Relaxed point defects in Ge3Sn7O20 (P2/c)

Each is one defect in a periodic cell, named by the atoms that it adds and removes. Nearby atoms may have rearranged, and its site needn't be the most stable one. Unless it was free, the lattice is the bulk crystal's, which may come from another functional.

Ge in place of one O atom (Ge25O159Sn56, charge +6), loosely relaxed in r2SCAN:
240
Lattice="0 11.2015 0 -0.0405 5.6007 -10.1642 -23.1651 0 -0.0922" pbc="T T T"
O -19.899 13.461 -10.021
O -19.857 7.838 -9.94
O -15.333 7.881 -9.921
O -19.622 10.607 -9.9
O -10.274 10.647 -9.868
O -15.271 13.449 -9.948
O -10.279 16.27 -9.9
O -10.548 7.782 -9.76
O -5.952 7.821 -9.771
O -15.11 10.583 -9.802
O -1.056 10.607 -9.766
O -10.529 13.348 -9.791
O -5.975 13.421 -9.769
O -19.572 16.207 -9.83
O -1.017 16.213 -9.764
O -15.139 16.134 -9.725
O -1.196 7.704 -9.619
O -5.795 10.501 -9.593
O -1.218 13.303 -9.623
O -5.805 16.1 -9.597
Sn -21.094 14.969 -9.152
Sn -21.034 9.386 -9.078
Ge -16.297 9.377 -9.101
Sn -18.573 12.226 -9.123
Ge -16.282 14.82 -9.138
Sn -18.551 6.62 -9.015
Sn -9.123 6.571 -8.961
Sn -14.002 6.659 -9.024
Sn -11.568 9.408 -8.973
Sn -9.093 12.136 -8.975
Sn -13.944 12.213 -8.977
Sn -11.483 14.963 -9.049
Ge -0.077 6.444 -8.885
Ge -6.912 9.22 -8.865
Ge -0.121 12.023 -8.882
Ge -6.935 14.829 -8.871
Sn -4.717 6.547 -8.775
Sn -2.316 9.349 -8.775
Sn -4.714 12.163 -8.776
Sn -2.302 14.958 -8.779
O -12.82 5.139 -8.257
O -22.034 7.693 -8.272
O -17.414 10.595 -8.258
O -22.109 13.304 -8.298
O -8.127 4.883 -8.161
O -8.081 10.489 -8.152
O -17.269 7.947 -8.064
O -12.841 10.731 -8.052
O -17.152 13.478 -8.058
O -17.327 4.908 -8.026
O -22.15 5.077 -8.045
O -12.791 7.885 -8.021
O -22.21 10.664 -8.035
O -3.588 5.035 -7.888
O -7.937 7.847 -7.939
O -3.392 7.818 -7.902
O -3.591 10.641 -7.891
O -3.389 13.434 -7.895
O -7.974 13.463 -7.939
O -12.799 13.593 -7.92
O -19.871 14.366 -7.637
O -15.192 9.161 -7.483
O -19.857 8.928 -7.449
O -19.649 11.785 -7.447
O -10.294 6.156 -7.324
O -10.523 9.021 -7.27
O -10.262 11.746 -7.343
O -15.172 14.81 -7.275
O -19.466 6.203 -7.198
O -1.015 6.168 -7.249
O -5.942 8.954 -7.233
O -1.038 11.763 -7.229
O -15.013 11.939 -7.224
O -5.956 14.56 -7.244
O -10.676 14.697 -7.175
O -5.794 6.277 -7.055
O -15.319 6.42 -7.128
O -1.183 9.071 -7.076
O -5.792 11.894 -7.06
O -1.161 14.689 -7.073
Sn -13.328 4.334 -6.582
Ge -16.175 4.92 -6.554
Ge -16.141 7.988 -6.552
Sn -18.614 10.247 -6.589
Sn -21.083 12.955 -6.589
Sn -21.039 7.468 -6.522
Ge -16.248 12.96 -6.482
Sn -19.167 4.375 -6.361
Sn -9.128 4.644 -6.406
Ge -0.062 4.774 -6.353
Sn -11.535 7.445 -6.423
Sn -9.108 10.217 -6.418
Sn -13.893 10.289 -6.369
Ge -6.914 7.555 -6.328
Ge -0.089 10.347 -6.342
Sn -11.463 12.932 -6.337
Ge -6.922 13.164 -6.331
Sn -4.709 4.621 -6.239
Sn -2.296 7.42 -6.244
Sn -4.707 10.235 -6.24
Sn -2.293 13.033 -6.237
O -21.905 3.568 -5.783
O -22.032 9.116 -5.712
O -17.508 11.943 -5.735
O -17.349 3.82 -5.644
O -12.944 6.104 -5.647
O -8.095 6.293 -5.612
O -17.308 9.002 -5.565
O -8.083 11.888 -5.622
O -22.201 6.162 -5.526
O -12.736 8.922 -5.491
O -22.211 11.737 -5.5
O -12.886 11.78 -5.453
O -7.927 3.351 -5.416
O -3.372 3.362 -5.364
O -3.575 6.138 -5.354
O -7.923 8.935 -5.406
O -3.382 8.958 -5.375
O -3.581 11.753 -5.352
O -12.716 3.133 -5.263
O -19.752 13.613 -5.022
O -15.324 4.989 -4.881
O -19.79 7.914 -4.926
O -15.33 7.871 -4.875
O -19.665 10.692 -4.893
O -15.44 13.501 -4.879
O -10.329 5.064 -4.79
O -10.303 10.675 -4.809
O -0.985 5.008 -4.699
O -19.749 5.162 -4.673
O -10.498 7.822 -4.722
O -5.936 7.818 -4.698
O -15.142 10.561 -4.708
O -1.027 10.623 -4.7
O -10.412 13.432 -4.687
O -5.943 13.429 -4.699
O -5.773 4.896 -4.515
O -1.185 7.704 -4.537
O -5.771 10.496 -4.515
O -1.148 13.326 -4.543
Sn -21.005 9.414 -3.98
Sn -18.594 12.199 -3.984
Sn -21.096 3.736 -3.906
Sn -13.983 6.593 -3.938
Sn -9.124 6.572 -3.879
Ge -16.271 9.326 -3.892
Sn -11.55 9.409 -3.854
Sn -9.08 12.148 -3.868
Ge -6.907 3.627 -3.789
Ge -16.339 3.696 -3.829
Sn -11.464 3.772 -3.755
Ge -0.071 6.444 -3.802
Ge -6.895 9.216 -3.795
Ge -0.085 12.024 -3.797
Sn -14.021 12.233 -3.813
Sn -2.283 3.767 -3.703
Sn -4.693 6.55 -3.701
Sn -18.754 6.724 -3.734
Sn -2.3 9.359 -3.71
Sn -4.696 12.161 -3.699
O -22.004 2.048 -3.191
O -17.499 4.991 -3.185
O -22.001 7.688 -3.222
O -17.463 10.535 -3.179
O -8.092 4.889 -3.093
O -12.981 4.992 -3.091
O -8.066 10.486 -3.093
O -17.327 2.286 -3.016
O -17.247 7.844 -3.047
O -12.705 7.823 -3.011
O -12.948 10.627 -2.996
O -22.213 10.658 -2.971
O -12.69 2.234 -2.907
O -7.905 2.245 -2.86
O -22.22 5.065 -2.949
O -7.918 7.845 -2.866
O -3.366 2.23 -2.832
O -3.563 5.044 -2.806
O -3.386 7.834 -2.827
O -3.57 10.646 -2.811
O -19.839 3.306 -2.355
O -19.799 8.902 -2.382
O -15.288 3.384 -2.332
O -10.297 6.096 -2.265
O -15.3 8.975 -2.297
O -10.272 11.714 -2.258
O -19.656 11.754 -2.314
O -5.927 3.37 -2.153
O -19.741 6.121 -2.172
O -1.011 6.188 -2.152
O -15.095 6.285 -2.213
O -10.477 8.98 -2.177
O -5.929 8.967 -2.154
O -1.017 11.79 -2.152
O -10.439 3.354 -2.103
O -15.151 11.907 -2.128
O -1.167 3.486 -1.996
O -5.767 6.291 -1.98
O -1.184 9.096 -2.003
O -5.762 11.894 -1.974
Sn -20.994 1.818 -1.41
Ge -16.291 1.942 -1.372
Sn -18.577 4.589 -1.433
Sn -21.087 7.431 -1.432
Sn -11.528 7.398 -1.369
Ge -16.235 7.511 -1.429
Sn -18.559 10.237 -1.438
Sn -9.077 10.23 -1.357
Sn -11.515 1.769 -1.302
Sn -13.97 4.63 -1.346
Sn -9.067 4.63 -1.33
Ge -6.887 7.568 -1.254
Sn -13.989 10.206 -1.319
Ge -0.092 10.379 -1.273
Sn -2.289 1.843 -1.157
Ge -6.887 1.965 -1.244
Sn -4.687 4.638 -1.154
Ge -0.077 4.76 -1.244
Sn -2.291 7.439 -1.166
Sn -4.685 10.238 -1.156
O -17.422 6.311 -0.669
O -22.048 9.112 -0.702
O -17.431 0.698 -0.586
O -22.018 3.497 -0.649
O -8.058 6.296 -0.556
O -12.918 0.557 -0.489
O -8.064 0.699 -0.541
O -17.247 3.387 -0.496
O -12.862 6.159 -0.475
O -17.276 8.956 -0.471
O -22.169 0.518 -0.425
O -12.707 3.355 -0.427
O -22.21 6.123 -0.41
O -12.7 8.923 -0.438
O -3.558 0.548 -0.266
O -7.898 3.336 -0.313
O -3.366 3.365 -0.279
O -3.569 6.157 -0.271
O -7.915 8.937 -0.326
O -3.368 8.967 -0.276

Ge in place of one O atom (Ge25O159Sn56, charge +3, atomic moments summing to 0.8 μB), loosely relaxed in r2SCAN:
240
Lattice="0 11.2015 0 -0.0405 5.6007 -10.1642 -23.1651 0 -0.0922" pbc="T T T"
O -19.865 7.839 -9.974
O -19.673 10.625 -9.951
O -19.865 13.443 -9.979
O -15.312 7.849 -9.899
O -10.294 10.666 -9.879
O -15.324 13.439 -9.922
O -19.643 16.222 -9.936
O -10.542 7.817 -9.782
O -5.965 7.817 -9.783
O -1.038 10.635 -9.799
O -10.511 13.399 -9.809
O -5.96 13.397 -9.782
O -10.295 16.24 -9.841
O -1.036 16.234 -9.798
O -15.128 10.501 -9.71
O -1.197 7.697 -9.612
O -5.793 10.507 -9.623
O -1.202 13.298 -9.61
O -15.085 16.083 -9.638
O -5.765 16.093 -9.63
Sn -18.561 6.575 -9.081
Sn -21.003 9.352 -9.079
Sn -18.58 12.158 -9.092
Sn -11.631 14.941 -9.065
Sn -20.997 14.959 -9.084
Sn -9.132 6.603 -9.012
Ge -16.322 9.255 -8.992
Sn -11.638 9.446 -8.992
Sn -9.112 12.164 -8.992
Ge -16.359 14.824 -9.035
Ge -0.045 6.427 -8.891
Sn -14.076 6.612 -8.901
Ge -6.918 9.24 -8.885
Ge -0.045 12.031 -8.893
Sn -14.074 12.182 -8.921
Ge -6.879 14.815 -8.914
Sn -4.685 6.563 -8.794
Sn -2.258 9.356 -8.796
Sn -4.67 12.155 -8.794
Sn -2.263 14.962 -8.797
O -22.054 7.691 -8.262
O -17.464 10.507 -8.258
O -22.053 13.297 -8.266
O -17.418 4.911 -8.242
O -8.027 4.925 -8.246
O -8.092 10.513 -8.163
O -22.21 5.035 -8.075
O -17.274 7.823 -8.087
O -12.744 7.886 -8.077
O -22.214 10.635 -8.077
O -17.324 13.421 -8.102
O -7.938 7.859 -7.951
O -12.91 10.693 -7.991
O -12.702 13.456 -8.035
O -12.866 5.005 -7.895
O -3.591 5.03 -7.917
O -3.39 7.839 -7.902
O -3.584 10.628 -7.919
O -3.396 13.447 -7.899
O -7.973 13.496 -7.94
O -19.642 6.166 -7.416
O -19.855 8.942 -7.44
O -15.303 8.967 -7.369
O -19.659 11.765 -7.415
O -15.315 14.458 -7.449
O -19.857 14.552 -7.438
O -10.163 6.18 -7.278
O -1.029 6.154 -7.259
O -5.936 8.985 -7.255
O -10.515 9.077 -7.298
O -10.246 11.835 -7.32
O -1.029 11.758 -7.26
O -15.158 11.898 -7.199
O -5.97 14.585 -7.229
O -10.637 14.88 -7.163
O -15.055 6.347 -7.109
O -5.792 6.295 -7.073
O -1.187 9.094 -7.073
O -5.786 11.887 -7.087
O -1.188 14.696 -7.075
Sn -18.567 4.625 -6.551
Sn -18.58 10.227 -6.55
Sn -8.838 4.658 -6.466
Sn -20.982 7.428 -6.538
Sn -20.986 13.037 -6.54
Ge -16.365 13.116 -6.474
Ge -0.033 4.76 -6.352
Ge -11.636 5.17 -6.398
Ge -16.347 7.613 -6.438
Sn -11.632 7.678 -6.358
Sn -14.112 10.28 -6.369
Sn -9.126 10.267 -6.412
Ge -0.033 10.362 -6.353
Sn -11.601 12.958 -6.405
Sn -14.459 4.562 -6.318
Sn -2.249 7.432 -6.257
Ge -6.881 7.601 -6.343
Sn -2.246 13.037 -6.256
Ge -6.889 13.14 -6.335
Sn -4.666 4.629 -6.246
Sn -4.664 10.231 -6.246
O -22.039 3.495 -5.722
O -17.428 6.293 -5.724
O -22.04 9.094 -5.728
O -17.46 11.879 -5.706
O -17.249 3.382 -5.583
O -12.665 3.77 -5.561
O -8.049 6.324 -5.582
O -8.09 11.913 -5.604
O -22.201 6.153 -5.536
O -17.304 8.998 -5.542
O -22.204 11.758 -5.538
O -12.98 11.859 -5.481
O -7.924 3.304 -5.386
O -3.373 3.354 -5.361
O -3.585 6.168 -5.38
O -7.915 8.969 -5.427
O -3.372 8.953 -5.363
O -12.753 9.082 -5.438
O -3.579 11.771 -5.386
O -19.632 5.028 -4.877
O -10.356 5.016 -4.906
O -19.843 7.836 -4.892
O -15.304 7.903 -4.854
O -19.653 10.627 -4.872
O -19.833 13.449 -4.897
O -15.247 13.505 -4.871
O -10.323 10.707 -4.794
O -1.017 5.035 -4.718
O -5.929 7.848 -4.704
O -10.45 7.917 -4.699
O -1.015 10.636 -4.718
O -5.926 13.43 -4.702
O -10.549 13.458 -4.746
O -15.145 10.545 -4.622
O -15.219 4.928 -4.542
O -5.785 4.908 -4.54
O -1.178 7.696 -4.532
O -5.769 10.522 -4.538
O -1.18 13.299 -4.529
Sn -20.968 3.763 -3.998
Sn -18.542 6.563 -4.001
Sn -20.978 9.353 -3.999
Sn -18.572 12.152 -3.995
Ge -16.357 3.597 -3.871
Sn -9.133 6.624 -3.876
Ge -16.316 9.261 -3.904
Sn -9.152 12.19 -3.871
Ge -6.88 3.632 -3.779
Ge -0.024 6.429 -3.812
Sn -14.088 6.628 -3.8
Ge -6.895 9.26 -3.801
Sn -11.572 9.465 -3.77
Ge -0.022 12.033 -3.811
Sn -14.103 12.18 -3.795
Sn -11.57 3.744 -3.71
Sn -2.24 3.762 -3.712
Sn -4.666 6.575 -3.713
Sn -2.234 9.358 -3.716
Sn -4.656 12.171 -3.712
O -22.028 2.095 -3.187
O -17.467 4.881 -3.163
O -22.036 7.696 -3.183
O -17.445 10.511 -3.164
O -8.14 4.882 -3.143
O -8.096 10.503 -3.094
O -17.263 2.181 -3.012
O -12.71 2.21 -2.964
O -22.192 5.035 -2.995
O -12.906 5.047 -2.961
O -17.26 7.816 -3.015
O -12.657 7.829 -2.996
O -22.192 10.636 -2.995
O -7.91 2.249 -2.879
O -7.905 7.863 -2.88
O -12.927 10.678 -2.902
O -3.37 2.248 -2.817
O -3.576 5.031 -2.846
O -3.367 7.845 -2.82
O -3.558 10.636 -2.847
O -19.831 3.342 -2.352
O -19.832 8.948 -2.355
O -15.29 3.328 -2.284
O -10.303 6.088 -2.296
O -19.637 6.16 -2.336
O -15.274 8.944 -2.302
O -19.64 11.763 -2.321
O -5.935 3.383 -2.153
O -1.011 6.156 -2.18
O -5.92 8.979 -2.168
O -10.3 11.722 -2.236
O -1.005 11.761 -2.176
O -10.432 3.308 -2.141
O -15.102 6.298 -2.08
O -10.468 8.956 -2.14
O -1.168 3.496 -1.99
O -5.77 6.285 -2.007
O -1.166 9.097 -1.992
O -15.112 11.897 -2.047
O -5.756 11.895 -1.999
Sn -20.969 1.835 -1.456
Sn -20.962 7.43 -1.461
Sn -18.551 10.229 -1.458
Sn -18.551 4.624 -1.449
Sn -9.1 4.618 -1.35
Ge -16.3 7.544 -1.379
Sn -11.598 1.747 -1.275
Ge -16.3 1.954 -1.344
Ge -6.88 1.955 -1.261
Sn -14.065 4.617 -1.295
Ge -0.015 4.763 -1.27
Sn -11.578 7.349 -1.336
Ge -6.878 7.564 -1.276
Sn -14.08 10.217 -1.271
Sn -9.106 10.217 -1.341
Ge -0.012 10.363 -1.271
Sn -2.228 1.834 -1.173
Sn -4.647 4.632 -1.17
Sn -2.226 7.436 -1.175
Sn -4.637 10.233 -1.181
O -17.419 0.678 -0.622
O -8.069 0.692 -0.566
O -22.025 3.494 -0.643
O -17.433 6.285 -0.641
O -8.071 6.298 -0.579
O -22.02 9.096 -0.646
O -22.18 0.552 -0.451
O -17.26 3.368 -0.46
O -12.699 3.356 -0.473
O -22.186 6.157 -0.456
O -12.739 8.914 -0.474
O -17.252 8.979 -0.492
O -12.886 6.123 -0.392
O -12.878 0.489 -0.326
O -3.554 0.566 -0.298
O -7.906 3.338 -0.332
O -3.356 3.353 -0.28
O -3.558 6.166 -0.305
O -7.89 8.936 -0.343
O -3.354 8.951 -0.283

Ge in place of one O atom (Ge25O159Sn56, charge +5, atomic moments summing to 0.7 μB), loosely relaxed in r2SCAN:
240
Lattice="0 11.2015 0 -0.0405 5.6007 -10.1642 -23.1651 0 -0.0922" pbc="T T T"
O -19.861 7.846 -9.978
O -19.867 13.448 -9.98
O -15.303 7.852 -9.9
O -19.676 10.618 -9.939
O -10.288 10.686 -9.913
O -15.338 13.444 -9.915
O -19.639 16.218 -9.92
O -10.552 7.819 -9.787
O -5.977 7.806 -9.78
O -1.037 10.635 -9.798
O -10.511 13.391 -9.838
O -5.975 13.394 -9.777
O -10.311 16.248 -9.846
O -1.035 16.234 -9.798
O -15.123 10.489 -9.672
O -1.197 7.696 -9.609
O -5.786 10.506 -9.638
O -1.203 13.298 -9.606
O -15.077 16.081 -9.62
O -5.782 16.099 -9.633
Sn -18.576 6.579 -9.076
Sn -21.012 9.349 -9.073
Sn -18.614 12.154 -9.069
Sn -11.63 14.921 -9.105
Sn -21.009 14.956 -9.081
Sn -9.13 6.62 -9.035
Ge -16.333 9.245 -8.977
Sn -11.625 9.483 -9.023
Sn -9.082 12.179 -9.021
Ge -16.376 14.826 -9.031
Ge -0.047 6.425 -8.89
Sn -14.08 6.62 -8.888
Ge -6.903 9.244 -8.901
Ge -0.047 12.03 -8.891
Sn -14.086 12.189 -8.915
Ge -6.882 14.824 -8.922
Sn -4.677 6.567 -8.792
Sn -2.253 9.354 -8.796
Sn -4.657 12.158 -8.804
Sn -2.26 14.961 -8.796
O -8.072 4.955 -8.256
O -22.052 7.69 -8.263
O -22.051 13.294 -8.266
O -17.401 4.916 -8.223
O -17.46 10.496 -8.234
O -8.067 10.532 -8.191
O -22.208 5.038 -8.069
O -17.252 7.8 -8.079
O -12.711 7.871 -8.059
O -22.212 10.637 -8.071
O -17.335 13.42 -8.096
O -12.898 10.7 -7.983
O -12.686 13.462 -8.021
O -12.842 5.016 -7.851
O -3.597 5.029 -7.922
O -3.393 7.845 -7.896
O -7.962 7.862 -7.949
O -3.585 10.628 -7.925
O -7.986 13.522 -7.937
O -3.404 13.455 -7.892
O -15.292 14.409 -7.489
O -19.635 6.17 -7.403
O -19.843 8.931 -7.442
O -15.28 8.927 -7.362
O -10.457 9.137 -7.356
O -19.657 11.757 -7.386
O -10.209 11.835 -7.351
O -19.853 14.544 -7.442
O -10.309 6.211 -7.263
O -1.028 6.154 -7.258
O -5.95 8.991 -7.258
O -1.027 11.758 -7.258
O -15.159 11.884 -7.188
O -6.004 14.618 -7.218
O -10.595 14.851 -7.191
O -14.998 6.324 -7.061
O -5.806 6.292 -7.08
O -1.186 9.095 -7.07
O -5.784 11.894 -7.097
O -1.187 14.696 -7.073
Sn -18.583 4.621 -6.55
Sn -8.785 4.62 -6.461
Ge -11.586 5.05 -6.456
Sn -20.992 7.429 -6.536
Sn -18.582 10.211 -6.533
Sn -20.996 13.038 -6.534
Ge -16.375 13.107 -6.482
Ge -0.035 4.761 -6.35
Ge -16.334 7.588 -6.43
Ge -6.876 7.601 -6.353
Sn -11.528 7.761 -6.424
Sn -14.119 10.264 -6.37
Sn -9.063 10.297 -6.43
Ge -0.035 10.363 -6.351
Sn -11.582 12.875 -6.412
Sn -14.507 4.5 -6.314
Sn -2.243 7.435 -6.256
Sn -4.652 10.228 -6.252
Sn -2.243 13.038 -6.257
Ge -6.867 13.142 -6.335
Sn -4.652 4.629 -6.244
O -22.036 3.496 -5.723
O -17.409 6.287 -5.707
O -22.035 9.095 -5.73
O -17.446 11.888 -5.685
O -17.18 3.435 -5.596
O -8.095 6.324 -5.616
O -8.079 11.923 -5.6
O -12.697 3.84 -5.548
O -22.197 6.149 -5.531
O -17.257 8.988 -5.528
O -12.738 9.058 -5.463
O -22.198 11.754 -5.53
O -12.99 11.843 -5.473
O -7.938 3.272 -5.354
O -3.373 3.35 -5.356
O -3.588 6.173 -5.386
O -3.376 8.948 -5.358
O -7.931 8.955 -5.427
O -3.579 11.769 -5.39
O -19.62 5.023 -4.866
O -10.422 5.037 -4.944
O -19.833 7.848 -4.902
O -19.634 10.619 -4.854
O -19.817 13.463 -4.907
O -15.202 13.566 -4.884
O -15.242 7.876 -4.841
O -10.327 10.714 -4.831
O -10.584 13.474 -4.754
O -1.015 5.035 -4.718
O -5.948 7.837 -4.706
O -10.48 7.884 -4.714
O -1.012 10.636 -4.718
O -5.919 13.431 -4.7
O -5.799 4.914 -4.551
O -15.137 10.536 -4.614
O -5.774 10.522 -4.55
O -15.151 5.017 -4.53
O -1.176 7.696 -4.53
O -1.178 13.298 -4.528
Sn -20.976 3.763 -3.996
Sn -18.558 6.57 -4.001
Sn -20.988 9.352 -3.996
Sn -18.582 12.163 -3.987
Ge -16.344 3.622 -3.86
Sn -9.113 6.631 -3.877
Ge -16.32 9.268 -3.886
Sn -9.153 12.202 -3.874
Ge -6.86 3.628 -3.774
Ge -0.025 6.427 -3.81
Ge -6.889 9.264 -3.807
Sn -11.58 9.483 -3.788
Ge -0.023 12.031 -3.81
Sn -14.113 12.188 -3.792
Sn -11.6 3.773 -3.692
Sn -2.231 3.759 -3.712
Sn -4.656 6.58 -3.716
Sn -2.23 9.358 -3.717
Sn -4.642 12.168 -3.713
Sn -14.214 6.675 -3.63
O -22.022 2.095 -3.192
O -17.442 4.894 -3.156
O -8.151 4.878 -3.169
O -22.03 7.693 -3.186
O -17.435 10.512 -3.145
O -8.112 10.502 -3.111
O -17.239 2.182 -3.028
O -12.731 2.23 -2.96
O -22.188 5.038 -2.99
O -12.959 5.096 -2.969
O -17.236 7.8 -3.017
O -12.67 7.79 -3.047
O -22.188 10.64 -2.991
O -7.917 2.255 -2.873
O -3.578 5.028 -2.858
O -7.917 7.878 -2.878
O -12.936 10.676 -2.901
O -3.371 2.251 -2.812
O -3.368 7.851 -2.816
O -3.559 10.633 -2.848
O -19.821 3.337 -2.359
O -19.824 8.939 -2.361
O -15.279 3.33 -2.291
O -10.321 6.067 -2.337
O -19.63 6.162 -2.33
O -15.25 8.901 -2.303
O -10.322 11.707 -2.258
O -19.64 11.772 -2.314
O -1.009 6.155 -2.18
O -10.493 8.946 -2.162
O -5.931 8.988 -2.167
O -1.001 11.762 -2.175
O -10.448 3.314 -2.143
O -5.943 3.388 -2.146
O -1.165 3.495 -1.987
O -15.175 6.253 -1.968
O -5.771 6.287 -2.018
O -1.164 9.098 -1.99
O -15.115 11.897 -2.044
O -5.761 11.891 -2.007
Sn -20.982 1.842 -1.452
Sn -20.971 7.43 -1.458
Sn -18.578 10.236 -1.454
Sn -18.563 4.623 -1.444
Sn -9.082 4.609 -1.366
Sn -11.576 7.324 -1.359
Sn -9.107 10.208 -1.356
Sn -11.602 1.735 -1.284
Ge -6.874 1.947 -1.265
Ge -16.315 1.951 -1.343
Sn -14.08 4.586 -1.254
Ge -0.017 4.765 -1.268
Ge -16.355 7.551 -1.336
Ge -6.863 7.566 -1.282
Sn -14.095 10.221 -1.264
Ge -0.013 10.365 -1.27
Sn -2.224 1.833 -1.171
Sn -4.629 4.63 -1.177
Sn -2.218 7.44 -1.176
Sn -4.63 10.232 -1.18
O -17.42 0.679 -0.614
O -8.084 0.687 -0.587
O -22.022 3.496 -0.644
O -17.462 6.288 -0.609
O -8.071 6.299 -0.611
O -22.016 9.098 -0.65
O -12.702 3.344 -0.466
O -17.247 3.375 -0.462
O -22.186 6.156 -0.452
O -12.755 8.894 -0.497
O -17.254 9.001 -0.49
O -22.177 0.55 -0.447
O -12.89 6.112 -0.391
O -12.877 0.48 -0.311
O -3.559 0.566 -0.299
O -7.915 3.326 -0.331
O -3.356 3.347 -0.276
O -3.554 6.169 -0.314
O -7.906 8.932 -0.34
O -3.359 8.947 -0.277
